Relaxed structures: Pbam PbZrO3(001) on Fd-3m MgAl2O4(100)

1 cell of PbZrO3(001) on 2 of MgAl2O4(100), with [100] along [011]; the film is strained by −3.1% and −3.4% in the plane and +2.7% along its normal. The learned potential PET-MAD placed the film on the substrate, for up to three pairs of terminations. DFT then relaxed up to 6 Å on each side of the interface, with the rest of the substrate held and the rest of the film rigid, and the same atoms of each slab alone.

The strained slab of Pbam PbZrO3(001) alone (72 O, 24 Pb and 24 Zr atoms), relaxed in r2SCAN+rVV10:
120
Lattice="5.7005 0 0 0 11.401 0 0 0 38.4" pbc="T T F"
O 3.461 3.191 7.168
O 0.614 9.028 7.169
O 0.61 3.336 7.804
O 3.465 8.875 7.803
Zr 2.069 1.938 7.887
Zr 4.708 4.589 7.872
Zr 1.857 7.628 7.872
Zr 4.918 10.278 7.887
O 3.133 5.987 8.014
O 0.283 6.228 8.01
O 0.712 0.379 8.083
O 3.563 0.437 8.078
Pb 1.913 4.787 9.746
Pb 4.762 7.43 9.746
Pb 4.837 1.723 9.77
O 4.517 4.329 9.846
O 1.667 7.886 9.846
Pb 1.985 10.496 9.768
O 2.265 2.234 9.855
O 5.114 9.982 9.855
O 0.758 0.254 11.617
O 3.607 0.561 11.622
O 3.147 5.938 11.667
O 0.297 6.278 11.674
Zr 1.975 1.836 11.971
Zr 4.793 4.691 11.965
Zr 1.944 7.526 11.965
Zr 4.826 10.381 11.97
O 0.517 3.241 12.094
O 3.379 8.966 12.097
O 3.379 3.263 12.416
O 0.536 8.958 12.414
O 2.048 1.465 14.06
Pb 4.631 1.879 14.061
Pb 2.143 4.645 14.059
O 4.716 5.048 14.06
O 1.872 7.169 14.06
Pb 4.993 7.574 14.056
Pb 1.778 10.341 14.06
O 4.906 10.754 14.06
O 3.376 3.266 15.708
O 0.531 8.954 15.707
O 0.522 3.245 15.993
O 3.383 8.963 16
Zr 1.954 1.827 16.156
Zr 4.818 4.689 16.157
Zr 1.968 7.529 16.155
Zr 4.806 10.39 16.156
O 0.766 0.227 16.443
O 3.616 0.588 16.441
O 3.164 5.937 16.445
O 0.315 6.278 16.446
Pb 4.672 1.816 18.267
O 2.241 2.192 18.268
O 4.53 4.323 18.268
Pb 2.102 4.702 18.266
Pb 4.955 7.517 18.267
O 1.679 7.892 18.27
O 5.091 10.026 18.269
Pb 1.821 10.403 18.268
O 0.767 0.227 20.098
O 3.615 0.587 20.095
O 3.157 5.929 20.094
O 0.306 6.286 20.1
Zr 1.955 1.827 20.38
Zr 4.817 4.688 20.379
Zr 1.969 7.529 20.378
Zr 4.805 10.39 20.38
O 0.526 3.249 20.54
O 3.389 8.957 20.547
O 3.379 3.263 20.832
O 0.536 8.958 20.831
O 2.048 1.465 22.477
Pb 4.631 1.879 22.478
Pb 2.143 4.645 22.475
O 4.716 5.048 22.477
O 1.872 7.169 22.476
Pb 4.993 7.574 22.473
Pb 1.778 10.341 22.476
O 4.906 10.754 22.477
O 3.376 3.266 24.125
O 0.531 8.954 24.124
O 0.522 3.245 24.409
O 3.383 8.963 24.416
Zr 1.954 1.827 24.572
Zr 4.818 4.689 24.574
Zr 1.968 7.529 24.571
Zr 4.806 10.39 24.572
O 0.766 0.227 24.86
O 3.616 0.588 24.858
O 3.164 5.937 24.861
O 0.315 6.278 24.862
Pb 4.7 1.786 26.686
O 2.214 2.066 26.743
O 4.527 4.212 26.651
Pb 2.09 4.702 26.667
Pb 4.944 7.523 26.669
O 1.675 8.002 26.653
O 5.064 10.149 26.744
Pb 1.849 10.433 26.686
O 0.522 6.016 28.176
O 3.368 6.194 28.174
O 0.962 0.005 28.727
O 3.81 0.808 28.727
Zr 4.796 4.706 28.716
Zr 1.947 7.511 28.718
Zr 1.903 1.892 28.839
Zr 4.754 10.326 28.841
O 0.181 2.977 28.993
O 3.034 9.238 28.999
O 2.999 3.639 29.259
O 0.153 8.578 29.258
O 4.643 5.424 30.685
O 1.79 6.793 30.687
O 2.154 1.376 30.849
Pb 4.504 1.626 30.863
Pb 1.655 10.593 30.867
O 5.009 10.844 30.851
Pb 2.55 4.762 31.216
Pb 5.399 7.457 31.213

The interface (36 Al, 18 Mg, 144 O, 24 Pb and 24 Zr atoms), relaxed in r2SCAN+rVV10:
246
Lattice="5.7005 0 0 0 11.401 0 0 0 57.6" pbc="T T F"
O 1.285 3.203 6.968
O 1.285 8.903 6.968
O 4.088 4.568 7.516
O 4.088 10.269 7.516
Al 5.66 3.941 7.602
Al 5.66 9.642 7.602
Mg 2.751 3.095 8.139
Mg 2.751 8.796 8.139
O 5.614 1.124 9.212
O 5.614 6.825 9.212
O 2.785 1.272 9.318
O 0.094 4.374 9.342
Al 4.183 5.614 9.251
O 2.785 6.973 9.318
O 0.094 10.075 9.342
Al 4.183 11.314 9.251
Al 1.347 0.054 9.576
O 2.715 4.439 9.588
Al 1.347 5.754 9.576
O 2.715 10.139 9.588
Mg 0.008 2.702 10.382
Mg 0.008 8.403 10.382
O 4.086 0.012 11.261
O 4.086 5.713 11.261
O 1.56 0.078 11.38
Al 2.87 1.448 11.405
Al 2.835 4.282 11.425
O 1.56 5.779 11.38
Al 2.87 7.149 11.405
Al 2.835 9.983 11.425
O 1.573 2.844 11.528
O 4.125 2.849 11.505
O 1.573 8.545 11.528
O 4.125 8.55 11.505
Mg 5.639 5.698 12.428
Mg 5.639 11.399 12.428
O 2.85 1.578 13.319
O 2.85 4.122 13.319
O 2.85 7.279 13.319
O 2.85 9.823 13.319
Al 1.425 2.85 13.427
Al 4.275 2.85 13.427
Al 1.425 8.551 13.427
Al 4.275 8.551 13.427
O 0 1.578 13.535
O 0 4.122 13.535
O 0 7.279 13.535
O 0 9.823 13.535
Mg 2.85 0 14.435
Mg 2.85 5.7 14.435
O 1.272 2.85 15.334
O 4.429 2.85 15.334
O 1.272 8.551 15.334
O 4.429 8.551 15.334
Al 0 1.425 15.443
Al 0 4.275 15.443
Al 0 7.126 15.443
Al 0 9.976 15.443
O 1.272 0 15.551
O 4.429 0 15.551
O 1.272 5.7 15.551
O 4.429 5.7 15.551
Mg 2.85 2.85 16.45
Mg 2.85 8.551 16.45
O 0 1.272 17.35
O 0 4.429 17.35
O 0 6.972 17.35
O 0 10.129 17.35
Al 1.425 0 17.458
Al 4.275 0 17.458
Al 1.425 5.7 17.458
Al 4.275 5.7 17.458
O 2.85 1.272 17.566
O 2.85 4.429 17.566
O 2.85 6.972 17.566
O 2.85 10.129 17.566
Mg 0 2.85 18.466
Mg 0 8.551 18.466
O 1.578 0 19.365
O 4.122 0 19.365
O 1.578 5.7 19.365
O 4.122 5.7 19.365
Al 2.85 1.425 19.473
Al 2.85 4.275 19.473
Al 2.85 7.126 19.473
Al 2.85 9.976 19.473
O 1.578 2.85 19.582
O 4.122 2.85 19.582
O 1.578 8.551 19.582
O 4.122 8.551 19.582
Mg 5.697 5.655 20.476
Mg 5.696 11.354 20.477
O 2.856 1.575 21.384
O 2.856 4.123 21.397
O 2.856 7.275 21.387
O 2.855 9.821 21.397
O 0.031 1.575 21.523
Al 4.277 2.848 21.485
Al 1.439 2.862 21.492
O 0.032 7.274 21.527
Al 4.277 8.549 21.484
Al 1.438 8.562 21.495
O 0.006 4.09 21.618
O 0.005 9.788 21.618
Mg 2.869 0.001 22.541
Mg 2.875 5.702 22.545
Al 0.025 1.331 23.329
Al 0.024 7.033 23.333
O 1.264 2.773 23.415
O 4.441 2.786 23.433
O 1.26 8.474 23.427
O 4.439 8.488 23.433
O 4.509 0.032 23.498
O 4.516 5.728 23.508
Al 5.638 4.262 23.58
Al 5.63 9.967 23.582
O 1.301 5.614 23.715
O 1.294 11.303 23.705
Mg 2.865 2.701 24.56
Mg 2.868 8.406 24.562
O 0.025 4.372 25.43
O 5.697 10.102 25.438
O 2.282 1.218 25.612
O 2.34 6.915 25.629
Al 1.57 5.301 25.65
Al 1.55 10.994 25.657
O 2.774 3.953 26.231
O 2.749 9.649 26.242
Zr 4.734 4.669 27.218
Zr 4.71 10.387 27.242
O 0.743 5.871 27.338
O 0.765 0.147 27.387
Zr 1.823 1.944 27.419
Zr 1.814 7.672 27.411
O 0.027 8.563 27.543
O 0.036 2.868 27.56
O 3.556 0.599 27.8
O 3.499 6.232 27.87
O 4.549 4.342 29.407
O 2.19 7.962 29.443
O 4.566 10.055 29.405
Pb 4.72 1.871 29.454
O 2.176 2.236 29.45
Pb 2.179 4.888 29.468
Pb 4.721 7.579 29.483
Pb 2.053 10.55 29.566
O 0.487 0.501 31.119
O 3.233 5.974 31.227
O 3.224 0.234 31.444
O 0.464 6.244 31.44
Zr 4.84 4.712 31.53
Zr 4.859 10.418 31.528
Zr 1.972 1.881 31.57
Zr 2.001 7.577 31.595
O 0.864 9.24 31.728
O 3.721 8.736 31.836
O 0.489 3.255 31.862
O 3.373 3.275 31.933
O 1.732 1.507 33.654
Pb 5.004 1.886 33.652
Pb 2.157 4.701 33.653
O 4.582 5.076 33.655
O 2.293 7.21 33.655
Pb 4.723 7.587 33.654
Pb 1.873 10.401 33.653
O 5.143 10.777 33.654
O 0.359 3.114 35.479
O 3.209 3.47 35.485
O 3.669 8.812 35.484
O 0.817 9.172 35.481
Zr 2.019 1.872 35.764
Zr 4.871 4.713 35.763
Zr 2.007 7.574 35.765
Zr 4.858 10.412 35.766
O 3.428 0.433 35.926
O 0.591 6.141 35.932
O 0.581 0.447 36.218
O 3.439 6.142 36.216
Pb 5.046 1.829 37.861
O 1.918 2.232 37.862
O 4.775 4.353 37.862
Pb 2.195 4.758 37.858
Pb 4.68 7.525 37.862
O 2.108 7.938 37.862
O 4.951 10.05 37.862
Pb 1.833 10.464 37.863
O 0.578 0.45 39.51
O 3.434 6.138 39.509
O 3.425 0.429 39.795
O 0.585 6.147 39.802
Zr 2.019 1.873 39.959
Zr 4.871 4.713 39.957
Zr 2.007 7.574 39.958
Zr 4.857 10.412 39.958
O 0.366 3.121 40.247
O 3.217 3.462 40.248
O 3.669 8.812 40.246
O 0.818 9.173 40.243
O 1.732 1.507 42.07
Pb 5.004 1.886 42.068
Pb 2.157 4.701 42.069
O 4.582 5.076 42.072
O 2.293 7.21 42.071
Pb 4.723 7.587 42.07
Pb 1.873 10.401 42.07
O 5.143 10.777 42.07
O 0.359 3.114 43.896
O 3.209 3.47 43.902
O 3.669 8.812 43.9
O 0.817 9.172 43.897
Zr 2.019 1.872 44.181
Zr 4.871 4.713 44.18
Zr 2.007 7.574 44.182
Zr 4.858 10.412 44.182
O 3.428 0.433 44.343
O 0.591 6.141 44.349
O 0.581 0.447 44.634
O 3.439 6.142 44.633
Pb 5.013 1.818 46.254
O 1.959 2.255 46.275
O 4.827 4.331 46.275
Pb 2.155 4.776 46.254
Pb 4.705 7.515 46.261
O 2.072 7.958 46.276
O 4.909 10.026 46.276
Pb 1.86 10.477 46.265
O 0.574 0.45 47.763
O 3.432 6.135 47.76
O 3.42 0.422 48.264
O 0.591 6.141 48.267
Zr 1.988 1.872 48.37
Zr 4.84 4.713 48.368
Zr 2.038 7.574 48.372
Zr 4.885 10.411 48.371
O 0.167 2.974 48.728
O 3.02 3.607 48.725
O 3.879 8.654 48.721
O 1.027 9.327 48.714
O 1.67 1.335 50.385
O 4.514 5.255 50.383
O 2.349 7.042 50.387
O 5.206 10.948 50.383
Pb 5.185 1.802 50.627
Pb 2.327 4.784 50.617
Pb 4.536 7.502 50.639
Pb 1.696 10.484 50.624

The strained slab of Pbam PbZrO3(001) alone (72 O, 24 Pb and 24 Zr atoms), relaxed in r2SCAN+rVV10:
120
Lattice="5.7005 0 0 0 11.401 0 0 0 38.4" pbc="T T F"
O 3.342 9.021 7.304
O 0.344 3.047 7.579
O 0.484 8.951 7.587
O 3.539 0.581 7.728
O 3.205 3.551 7.717
O 0.781 6.003 7.77
Zr 2.02 1.896 7.9
Zr 4.928 4.699 7.915
Zr 1.984 7.704 7.906
Zr 4.748 10.292 7.901
O 0.605 0.355 8.199
O 3.555 6.258 8.231
Pb 4.945 1.77 9.554
Pb 2.135 4.808 9.572
O 2.024 2.123 9.881
O 4.995 4.456 9.889
O 2.062 7.939 9.901
O 4.653 10.104 9.893
Pb 4.713 7.479 9.992
Pb 1.85 10.514 9.995
O 0.407 0.561 11.498
O 3.345 6.073 11.501
O 3.193 0.243 11.935
O 0.431 6.301 11.936
Zr 1.971 1.889 11.994
Zr 4.848 4.701 12
Zr 2.005 7.554 12.024
Zr 4.825 10.45 12.025
O 0.894 9.282 12.139
O 3.75 8.724 12.242
O 3.325 3.34 12.323
O 0.477 3.247 12.395
O 1.733 1.505 14.1
Pb 5.005 1.883 14.098
Pb 2.158 4.698 14.099
O 4.582 5.073 14.102
O 2.294 7.207 14.101
Pb 4.724 7.584 14.1
Pb 1.874 10.399 14.099
O 5.144 10.774 14.1
O 0.359 3.111 15.925
O 3.209 3.467 15.932
O 3.67 8.809 15.93
O 0.818 9.169 15.927
Zr 2.019 1.869 16.211
Zr 4.872 4.71 16.21
Zr 2.008 7.571 16.212
Zr 4.858 10.409 16.212
O 3.429 0.43 16.372
O 0.592 6.138 16.379
O 0.581 0.444 16.664
O 3.44 6.139 16.663
Pb 5.047 1.826 18.307
O 1.918 2.229 18.309
O 4.775 4.351 18.308
Pb 2.195 4.755 18.305
Pb 4.681 7.522 18.308
O 2.108 7.935 18.309
O 4.951 10.047 18.309
Pb 1.833 10.461 18.31
O 0.579 0.447 19.956
O 3.435 6.135 19.956
O 3.425 0.426 20.241
O 0.585 6.145 20.248
Zr 2.02 1.87 20.406
Zr 4.871 4.71 20.403
Zr 2.008 7.571 20.404
Zr 4.857 10.409 20.404
O 0.367 3.118 20.693
O 3.218 3.459 20.694
O 3.669 8.809 20.692
O 0.818 9.17 20.689
O 1.733 1.505 22.516
Pb 5.005 1.883 22.514
Pb 2.158 4.698 22.515
O 4.582 5.073 22.518
O 2.294 7.207 22.518
Pb 4.724 7.584 22.516
Pb 1.874 10.399 22.516
O 5.144 10.774 22.517
O 0.359 3.111 24.342
O 3.209 3.467 24.348
O 3.67 8.809 24.346
O 0.818 9.169 24.344
Zr 2.019 1.869 24.627
Zr 4.872 4.71 24.626
Zr 2.008 7.571 24.628
Zr 4.858 10.409 24.629
O 3.429 0.43 24.789
O 0.592 6.138 24.795
O 0.581 0.444 25.081
O 3.44 6.139 25.079
Pb 5.014 1.815 26.7
O 1.96 2.252 26.722
O 4.828 4.328 26.721
Pb 2.156 4.773 26.7
Pb 4.706 7.513 26.707
O 2.073 7.955 26.722
O 4.91 10.024 26.722
Pb 1.86 10.474 26.712
O 0.574 0.447 28.209
O 3.432 6.132 28.206
O 3.421 0.419 28.711
O 0.592 6.139 28.714
Zr 1.988 1.869 28.816
Zr 4.841 4.71 28.815
Zr 2.038 7.571 28.818
Zr 4.885 10.408 28.817
O 0.168 2.971 29.175
O 3.02 3.604 29.171
O 3.879 8.651 29.167
O 1.027 9.324 29.16
O 1.671 1.332 30.831
O 4.515 5.253 30.829
O 2.35 7.04 30.833
O 5.207 10.945 30.829
Pb 5.185 1.799 31.073
Pb 2.327 4.781 31.064
Pb 4.537 7.5 31.085
Pb 1.697 10.481 31.071

The interface (36 Al, 18 Mg, 144 O, 24 Pb and 24 Zr atoms), relaxed in r2SCAN+rVV10:
246
Lattice="5.7005 0 0 0 11.401 0 0 0 57.6" pbc="T T F"
O 1.285 3.203 6.846
O 1.285 8.903 6.846
O 4.088 4.568 7.395
O 4.088 10.269 7.395
Al 5.66 3.941 7.48
Al 5.66 9.642 7.48
Mg 2.751 3.095 8.017
Mg 2.751 8.796 8.017
O 5.614 1.124 9.091
Al 4.183 5.614 9.129
O 5.614 6.825 9.091
Al 4.183 11.314 9.129
O 2.785 1.272 9.197
O 0.094 4.374 9.221
O 2.785 6.973 9.197
O 0.094 10.075 9.221
Al 1.347 0.054 9.455
O 2.715 4.439 9.466
Al 1.347 5.754 9.455
O 2.715 10.139 9.466
Mg 0.008 2.702 10.26
Mg 0.008 8.403 10.26
O 4.086 0.012 11.139
O 4.086 5.713 11.139
O 1.56 0.078 11.258
Al 2.87 1.448 11.283
Al 2.835 4.282 11.304
O 1.56 5.779 11.258
Al 2.87 7.149 11.283
Al 2.835 9.983 11.304
O 1.573 2.844 11.406
O 4.125 2.849 11.384
O 1.573 8.545 11.406
O 4.125 8.55 11.384
Mg 5.639 5.698 12.306
Mg 5.639 11.399 12.306
O 2.85 1.578 13.197
O 2.85 4.122 13.197
O 2.85 7.279 13.197
O 2.85 9.823 13.197
Al 1.425 2.85 13.306
Al 4.275 2.85 13.306
Al 1.425 8.551 13.306
Al 4.275 8.551 13.306
O 0 1.578 13.414
O 0 4.122 13.414
O 0 7.279 13.414
O 0 9.823 13.414
Mg 2.85 0 14.313
Mg 2.85 5.7 14.313
O 1.272 2.85 15.213
O 4.429 2.85 15.213
O 1.272 8.551 15.213
O 4.429 8.551 15.213
Al 0 1.425 15.321
Al 0 4.275 15.321
Al 0 7.126 15.321
Al 0 9.976 15.321
O 1.272 0 15.429
O 4.429 0 15.429
O 1.272 5.7 15.429
O 4.429 5.7 15.429
Mg 2.85 2.85 16.329
Mg 2.85 8.551 16.329
O 0 1.272 17.228
O 0 4.429 17.228
O 0 6.972 17.228
O 0 10.129 17.228
Al 1.425 0 17.336
Al 4.275 0 17.336
Al 1.425 5.7 17.336
Al 4.275 5.7 17.336
O 2.85 1.272 17.445
O 2.85 4.429 17.445
O 2.85 6.972 17.445
O 2.85 10.129 17.445
Mg 0 2.85 18.344
Mg 0 8.551 18.344
O 1.578 0 19.243
O 4.122 0 19.243
O 1.578 5.7 19.243
O 4.122 5.7 19.243
Al 2.85 1.425 19.352
Al 2.85 4.275 19.352
Al 2.85 7.126 19.352
Al 2.85 9.976 19.352
O 1.578 2.85 19.46
O 4.122 2.85 19.46
O 1.578 8.551 19.46
O 4.122 8.551 19.46
Mg 5.693 5.641 20.35
Mg 5.696 11.339 20.349
O 2.858 1.556 21.262
Al 1.425 2.832 21.339
O 2.849 4.135 21.291
O 2.863 7.26 21.26
Al 1.434 8.528 21.348
O 2.857 9.837 21.294
O 5.634 1.552 21.394
Al 4.253 2.866 21.376
O 5.64 7.262 21.387
Al 4.26 8.57 21.38
O 5.695 4.086 21.505
O 0.008 9.795 21.522
Mg 2.938 0.012 22.508
Mg 2.912 5.723 22.505
O 1.281 2.719 23.146
Al 5.67 1.337 23.198
Al 5.658 7.027 23.188
O 1.296 8.399 23.16
O 4.447 2.776 23.427
O 4.467 8.486 23.432
Al 0.095 4.202 23.486
Al 0.13 9.894 23.494
O 1.279 0.11 23.599
O 4.552 5.606 23.554
O 1.249 5.789 23.582
O 4.573 11.315 23.603
Mg 2.7 2.817 24.492
Mg 2.728 8.474 24.546
O 1.053 4.006 25.19
O 1.176 9.701 25.191
Al 1.417 5.676 25.546
Al 1.391 0.001 25.555
O 2.616 6.891 25.587
O 2.351 1.416 25.731
O 0.685 11.33 27.215
Pb 1.183 2.911 27.305
O 0.891 5.73 27.265
Pb 3.929 5.975 27.325
O 3.357 3.692 27.44
Pb 0.748 8.784 27.392
O 4.087 9.065 27.379
Pb 3.999 0.124 27.521
O 2.486 1.455 29.11
O 5.258 1.744 29.148
O 2.73 6.945 29.185
Zr 3.772 3.109 29.421
Zr 0.922 5.91 29.39
O 5.517 7.643 29.441
Zr 3.721 8.742 29.391
O 1.991 9.878 29.421
Zr 0.926 0.243 29.502
O 4.995 4.721 29.668
O 4.859 10.492 29.659
O 2.108 4.307 29.922
O 0.891 0.532 31.518
O 3.67 2.692 31.547
Pb 3.578 5.938 31.494
O 1.036 6.319 31.542
O 3.724 8.481 31.523
Pb 0.756 8.72 31.506
Pb 3.857 0.198 31.604
Pb 1.025 3.154 31.624
O 2.314 4.503 33.189
O 5.159 10.216 33.19
O 5.165 4.513 33.481
O 2.305 10.195 33.474
Zr 0.9 0.238 33.639
Zr 3.751 3.078 33.636
Zr 0.888 5.939 33.637
Zr 3.737 8.777 33.637
O 4.947 1.486 33.926
O 2.098 1.827 33.927
O 2.549 7.177 33.925
O 5.398 7.538 33.923
Pb 3.884 0.251 35.747
Pb 1.037 3.066 35.748
Pb 3.603 5.952 35.749
Pb 0.754 8.767 35.749
O 4.024 9.142 35.75
O 0.612 11.274 35.749
O 3.462 3.441 35.751
O 1.173 5.575 35.751
O 4.94 1.479 37.575
O 2.089 1.836 37.581
O 2.55 7.177 37.579
O 5.398 7.537 37.577
Zr 0.899 0.237 37.86
Zr 3.751 3.078 37.859
Zr 0.887 5.939 37.861
Zr 3.738 8.777 37.862
O 5.172 4.506 38.028
O 2.308 10.199 38.022
O 2.319 4.507 38.312
O 5.161 10.213 38.314
Pb 3.926 0.194 39.956
O 0.798 0.597 39.958
O 3.655 2.719 39.958
Pb 1.075 3.123 39.954
Pb 3.56 5.89 39.957
O 0.988 6.303 39.958
O 3.831 8.415 39.958
Pb 0.713 8.829 39.959
O 2.314 4.503 41.605
O 5.159 10.216 41.606
O 5.165 4.513 41.897
O 2.305 10.195 41.891
Zr 0.9 0.238 42.055
Zr 3.751 3.078 42.053
Zr 0.888 5.939 42.054
Zr 3.737 8.777 42.054
O 4.947 1.486 42.343
O 2.098 1.827 42.344
O 2.549 7.177 42.341
O 5.398 7.538 42.339
Pb 3.884 0.251 44.164
Pb 1.037 3.066 44.165
O 3.462 3.441 44.167
O 1.173 5.575 44.167
Pb 3.603 5.952 44.166
Pb 0.754 8.767 44.165
O 4.024 9.142 44.166
O 0.612 11.274 44.166
O 4.94 1.479 45.991
O 2.089 1.836 45.997
O 2.55 7.177 45.996
O 5.398 7.537 45.993
Zr 0.893 0.239 46.269
Zr 3.746 3.076 46.268
Zr 0.892 5.944 46.268
Zr 3.743 8.777 46.27
O 5.177 4.501 46.369
O 2.314 10.204 46.358
O 2.32 4.508 46.815
O 5.165 10.211 46.819
O 0.949 0.567 48.378
O 3.799 2.748 48.376
O 0.842 6.259 48.379
O 3.687 8.448 48.378
Pb 3.891 0.115 48.484
Pb 1.034 3.211 48.466
Pb 3.59 5.814 48.489
Pb 0.746 8.91 48.498
O 2.311 4.497 49.985
O 5.163 10.212 49.991
Zr 0.953 0.339 50.365
Zr 3.798 2.983 50.363
Zr 0.833 6.029 50.365
Zr 3.684 8.681 50.363
O 5.16 4.512 50.495
O 2.305 10.194 50.48
O 5.018 1.465 50.745
O 2.48 7.15 50.745
O 5.331 7.561 50.743
O 2.174 1.843 50.769

The strained slab of Pbam PbZrO3(001) alone (72 O, 24 Pb and 24 Zr atoms), relaxed in r2SCAN+rVV10:
120
Lattice="5.7005 0 0 0 11.401 0 0 0 38.4" pbc="T T F"
Pb 3.968 0.139 7.429
Pb 1.103 3.18 7.407
Pb 3.59 5.726 7.63
Pb 0.756 8.994 7.637
O 3.313 3.422 7.727
O 1.264 5.392 7.704
O 4.129 9.325 7.702
O 0.485 11.3 7.722
O 2.863 1.177 9.416
O 0.017 2.161 9.385
O 2.768 6.989 9.433
O 5.626 7.744 9.448
O 4.859 4.868 9.628
O 2.013 9.866 9.633
Zr 0.97 0.308 9.696
Zr 3.818 3.024 9.698
Zr 0.915 5.923 9.669
Zr 3.768 8.801 9.668
O 2.158 4.269 10.181
O 4.996 10.475 10.161
Pb 3.56 5.901 11.726
Pb 0.718 8.819 11.728
O 0.964 0.612 11.782
O 3.849 2.721 11.782
O 0.995 6.295 11.773
O 3.837 8.439 11.769
Pb 3.836 0.198 11.877
Pb 0.97 3.125 11.88
O 2.348 4.506 13.444
O 5.192 10.219 13.445
O 5.199 4.515 13.736
O 2.338 10.198 13.73
Zr 0.933 0.24 13.894
Zr 3.784 3.08 13.892
Zr 0.921 5.942 13.893
Zr 3.77 8.78 13.893
O 4.98 1.489 14.182
O 2.131 1.83 14.183
O 2.582 7.18 14.18
O 5.432 7.541 14.178
Pb 3.918 0.254 16.003
Pb 1.071 3.069 16.004
O 3.495 3.444 16.007
O 1.207 5.578 16.006
Pb 3.637 5.955 16.005
Pb 0.787 8.769 16.004
O 4.057 9.145 16.005
O 0.646 11.276 16.005
O 4.973 1.482 17.83
O 2.122 1.838 17.837
O 2.583 7.18 17.835
O 5.431 7.54 17.832
Zr 0.933 0.24 18.116
Zr 3.785 3.081 18.114
Zr 0.921 5.942 18.117
Zr 3.771 8.78 18.117
O 5.205 4.509 18.284
O 2.342 10.202 18.277
O 2.353 4.51 18.568
O 5.195 10.216 18.569
Pb 3.96 0.197 20.212
O 0.831 0.6 20.214
O 3.688 2.721 20.213
Pb 1.108 3.126 20.21
Pb 3.594 5.893 20.213
O 1.021 6.306 20.214
O 3.864 8.418 20.214
Pb 0.746 8.832 20.215
O 2.348 4.506 21.861
O 5.192 10.219 21.861
O 2.338 10.198 22.146
O 5.199 4.515 22.153
Zr 0.933 0.24 22.311
Zr 3.784 3.08 22.308
Zr 0.921 5.942 22.309
Zr 3.77 8.78 22.309
O 4.98 1.489 22.598
O 2.131 1.83 22.599
O 2.582 7.18 22.597
O 5.432 7.541 22.594
Pb 3.918 0.254 24.419
Pb 1.071 3.069 24.42
O 3.495 3.444 24.423
O 1.207 5.578 24.422
Pb 3.637 5.955 24.421
Pb 0.787 8.769 24.421
O 4.057 9.145 24.422
O 0.646 11.276 24.421
O 4.973 1.482 26.247
O 5.431 7.54 26.249
O 2.122 1.838 26.253
O 2.583 7.18 26.251
Zr 0.927 0.241 26.525
Zr 3.779 3.078 26.524
Zr 0.926 5.947 26.524
Zr 3.776 8.78 26.526
O 5.21 4.504 26.624
O 2.347 10.207 26.614
O 2.354 4.51 27.07
O 5.198 10.214 27.075
O 0.983 0.569 28.633
O 3.832 2.75 28.632
O 0.875 6.262 28.634
O 3.721 8.451 28.634
Pb 3.925 0.118 28.74
Pb 1.067 3.214 28.721
Pb 3.623 5.817 28.745
Pb 0.779 8.913 28.754
O 2.344 4.5 30.241
O 5.196 10.215 30.246
Zr 0.987 0.341 30.62
Zr 3.832 2.985 30.619
Zr 0.866 6.032 30.621
Zr 3.718 8.684 30.618
O 2.338 10.197 30.735
O 5.194 4.515 30.75
O 5.051 1.468 31.001
O 2.207 1.845 31.025
O 2.513 7.153 31
O 5.364 7.564 30.998
